Relaxed point defects in ScZr6N8 (Fm-3m)

Each is one defect in a periodic cell, named by the atoms that it adds and removes. Nearby atoms may have rearranged, and its site needn't be the most stable one. Unless it was free, the lattice is the bulk crystal's, which may come from another functional.

Rh in place of one Sc atom (N48RhSc5Zr36), relaxed in r2SCAN:
90
Lattice="9.078 -4.539 4.539 18.156 0 0 13.617 -4.539 18.156" pbc="T T T"
Rh 0 0 0
N 2.186 0 0
N 6.892 0 0
Sc 9.078 0 0
N 11.264 0 0
N 15.97 0 0
Zr 4.539 -2.27 2.27
N 6.816 -2.276 2.276
Zr 9.078 -2.276 2.276
N 11.339 -2.276 2.276
Zr 13.617 -2.27 2.27
N 15.895 -2.263 2.263
Zr 18.156 -2.263 2.263
N 20.418 -2.263 2.263
N 9.078 -2.352 4.539
N 18.156 -2.353 4.534
Zr 6.814 -2.276 4.54
Zr 11.342 -2.276 4.539
Zr 15.883 -2.27 4.538
Zr 20.429 -2.271 4.539
N 13.612 -2.186 4.54
N 22.7 -2.188 4.539
N 18.156 -4.544 6.725
N 27.234 -4.539 6.726
Zr 11.342 -4.538 6.802
Zr 15.883 -4.539 6.807
Zr 20.429 -4.54 6.808
Zr 24.97 -4.539 6.802
N 6.816 -2.276 6.802
Zr 9.078 -2.276 6.802
N 11.34 -2.276 6.802
Zr 13.616 -2.268 6.809
N 15.887 -2.269 6.809
Zr 18.156 -2.271 6.807
N 20.425 -2.269 6.809
Zr 22.696 -2.269 6.81
N 13.612 -4.539 6.89
N 22.7 -4.538 6.892
N 11.43 -4.54 9.073
Sc 13.617 -4.541 9.076
N 15.804 -4.544 9.077
N 20.508 -4.544 9.077
Sc 22.695 -4.539 9.078
N 24.882 -4.54 9.073
N 13.618 -2.355 9.078
N 22.694 -2.352 9.084
Zr 6.809 -2.27 9.078
Zr 15.887 -2.27 9.078
Zr 20.425 -2.272 9.078
Zr 11.348 -4.539 11.348
N 13.617 -4.539 11.262
Zr 15.886 -4.539 11.35
Zr 20.426 -4.539 11.348
N 22.696 -4.533 11.265
Zr 24.965 -4.539 11.345
N 18.155 -4.545 11.43
N 27.235 -4.539 11.433
Zr 20.426 -6.806 13.617
N 18.157 -6.726 13.611
N 27.234 -6.723 13.617
N 15.969 -4.538 13.622
Sc 18.156 -4.539 13.617
N 20.343 -4.534 13.618
N 25.047 -4.534 13.618
Sc 27.234 -4.537 13.619
N 29.421 -4.538 13.622
N 18.151 -4.54 15.803
N 27.239 -4.539 15.805
Zr 18.155 -6.809 15.885
N 20.426 -6.809 15.886
Zr 22.695 -6.807 15.888
N 24.964 -6.809 15.886
Zr 27.235 -6.81 15.886
N 29.511 -6.802 15.893
Zr 31.773 -6.802 15.893
N 34.035 -6.802 15.893
Zr 15.881 -4.539 15.893
Zr 20.422 -4.538 15.887
Zr 24.968 -4.539 15.888
Zr 29.509 -4.54 15.893
N 13.617 -4.539 15.969
N 22.695 -4.534 15.97
N 18.151 -6.89 18.156
N 27.239 -6.892 18.155
Zr 20.422 -6.807 18.156
Zr 24.968 -6.808 18.157
Zr 29.509 -6.802 18.156
Zr 34.037 -6.802 18.155
N 22.695 -6.725 18.161
N 31.773 -6.726 18.156

Rh in place of one Zr atom (N48RhSc6Zr35), relaxed in r2SCAN:
90
Lattice="9.078 -4.539 4.539 18.156 0 0 13.617 -4.539 18.156" pbc="T T T"
Zr 4.539 -2.269 2.27
N 6.818 -2.267 2.286
N 11.341 -2.273 2.28
Zr 13.617 -2.269 2.27
N 15.893 -2.259 2.266
N 20.416 -2.253 2.272
Sc 18.156 -4.538 4.54
N 18.157 -2.361 4.535
Zr 6.844 -2.259 4.549
N 9.078 -2.349 4.517
Zr 15.886 -2.272 4.537
Zr 20.425 -2.274 4.537
N 13.598 -2.184 4.548
N 22.711 -2.184 4.547
Sc 9.078 -4.519 4.559
N 11.25 -4.527 4.551
N 25.062 -4.527 4.551
Zr 11.317 -2.259 4.551
N 27.234 -4.561 6.729
N 18.156 -4.543 6.717
Zr 11.312 -4.529 6.819
Zr 15.887 -4.541 6.804
Zr 20.426 -4.541 6.806
Zr 24.995 -4.527 6.819
N 6.853 -2.271 6.81
Rh 9.078 -2.27 6.809
N 11.303 -2.268 6.807
Zr 13.647 -2.268 6.807
N 15.876 -2.271 6.81
Zr 18.156 -2.27 6.809
N 20.436 -2.268 6.807
Zr 22.665 -2.271 6.81
N 13.601 -4.531 6.894
N 22.714 -4.53 6.894
N 11.425 -4.538 9.077
Sc 13.617 -4.539 9.078
N 15.809 -4.54 9.079
N 20.503 -4.54 9.079
Sc 22.695 -4.539 9.078
N 24.887 -4.538 9.077
N 13.601 -2.355 9.07
N 22.714 -2.355 9.069
Zr 6.839 -2.28 9.066
Zr 11.312 -2.28 9.068
Zr 20.395 -4.551 11.337
N 13.633 -4.547 11.262
Zr 15.922 -4.549 11.337
N 22.676 -4.548 11.262
Zr 11.347 -4.537 11.352
N 18.156 -4.517 11.427
Zr 24.964 -4.537 11.35
N 27.235 -4.535 11.439
Zr 24.965 -6.804 13.619
Zr 29.504 -6.806 13.619
N 18.156 -6.729 13.639
N 27.234 -6.717 13.621
N 15.984 -4.551 13.605
Sc 18.156 -4.559 13.597
N 20.328 -4.551 13.605
N 25.047 -4.537 13.618
Sc 27.234 -4.54 13.616
N 29.421 -4.538 13.619
N 18.154 -4.535 15.803
N 27.239 -4.547 15.805
Zr 18.155 -6.81 15.922
N 20.416 -6.811 15.87
Zr 22.695 -6.809 15.886
N 24.974 -6.825 15.884
Zr 27.235 -6.774 15.885
N 29.497 -6.819 15.89
Zr 31.773 -6.809 15.886
N 34.049 -6.805 15.876
Zr 15.887 -4.539 15.887
Zr 20.417 -4.544 15.886
Zr 24.965 -4.539 15.887
Zr 29.512 -4.534 15.887
N 13.619 -4.543 15.97
N 22.69 -4.531 15.968
N 18.151 -6.89 18.148
N 27.236 -6.892 18.16
Zr 20.426 -6.809 18.156
Zr 24.973 -6.809 18.151
Zr 29.504 -6.809 18.156
Zr 34.034 -6.808 18.161
N 22.7 -6.727 18.164
N 31.771 -6.725 18.152
N 20.508 -4.54 18.154
N 24.882 -4.541 18.155
Zr 22.696 -6.807 20.391
Zr 31.772 -6.844 20.427

Rh in place of one N atom (N47RhSc6Zr36), relaxed in r2SCAN:
90
Lattice="9.078 -4.539 4.539 18.156 0 0 13.617 -4.539 18.156" pbc="T T T"
Rh 3.303 -0.001 0.001
N 6.886 -0.005 0.005
Sc 9.061 0 0
N 11.315 -2.247 2.247
Zr 4.51 -2.252 2.252
N 6.786 -2.269 2.269
Zr 9.065 -2.256 2.256
Zr 13.588 -2.285 2.285
N 15.865 -2.271 2.271
Zr 18.143 -2.284 2.284
N 20.394 -2.292 2.292
N 20.335 -4.539 4.539
N 25.071 -4.534 4.534
Sc 27.211 -4.538 4.538
N 9.073 -2.363 4.538
N 18.148 -2.357 4.542
Zr 6.789 -2.265 4.541
Zr 15.89 -2.269 4.534
N 13.625 -2.187 4.539
N 22.684 -2.184 4.536
Zr 11.26 -2.144 4.539
Zr 20.424 -2.295 4.558
N 18.148 -4.539 6.722
N 27.228 -4.538 6.714
Zr 15.889 -4.535 6.814
Zr 20.425 -4.52 6.782
Zr 24.946 -4.546 6.808
N 6.796 -2.272 6.797
Zr 9.066 -2.251 6.82
Zr 13.587 -2.287 6.792
N 15.871 -2.281 6.806
Zr 18.15 -2.272 6.812
N 20.421 -2.26 6.817
Zr 22.691 -2.263 6.814
N 11.315 -2.243 6.837
Zr 11.259 -4.538 6.935
N 13.624 -4.54 6.893
N 22.685 -4.541 6.892
N 15.798 -4.55 9.072
N 11.427 -4.535 9.103
Sc 13.608 -4.538 9.077
N 20.506 -4.516 9.079
Sc 22.682 -4.545 9.074
N 24.877 -4.544 9.069
N 13.606 -2.356 9.074
N 22.692 -2.359 9.077
Zr 15.875 -2.275 9.078
Zr 24.965 -2.306 9.057
Zr 24.963 -4.563 11.314
N 13.613 -4.538 11.263
Zr 15.878 -4.536 11.34
N 22.685 -4.544 11.256
N 18.153 -4.538 11.437
Zr 20.426 -4.518 11.384
N 27.223 -4.535 11.434
Zr 29.492 -4.539 11.353
Zr 20.424 -6.775 13.641
Zr 29.495 -6.801 13.614
N 18.146 -6.717 13.622
N 27.23 -6.724 13.616
N 25.044 -4.564 13.613
N 15.967 -4.54 13.594
Sc 18.143 -4.535 13.623
N 20.338 -4.53 13.622
Sc 27.225 -4.538 13.616
N 29.415 -4.533 13.628
Zr 15.799 -4.539 15.761
N 18.164 -4.539 15.804
N 27.223 -4.536 15.801
Zr 18.126 -6.792 15.904
N 20.41 -6.806 15.898
Zr 22.689 -6.812 15.889
N 24.96 -6.817 15.877
Zr 27.23 -6.814 15.88
N 29.491 -6.797 15.889
Zr 31.761 -6.82 15.868
N 34.01 -6.837 15.86
Zr 24.963 -4.558 15.912
Zr 20.429 -4.534 15.886
Zr 29.484 -4.541 15.882
N 13.612 -4.538 15.98
N 22.687 -4.542 15.974
Zr 24.964 -6.782 18.137
N 18.163 -6.893 18.157
N 27.224 -6.892 18.158
Zr 33.954 -6.935 18.155
Zr 20.428 -6.814 18.152
Zr 29.485 -6.808 18.163
N 22.687 -6.722 18.156
N 31.767 -6.714 18.155
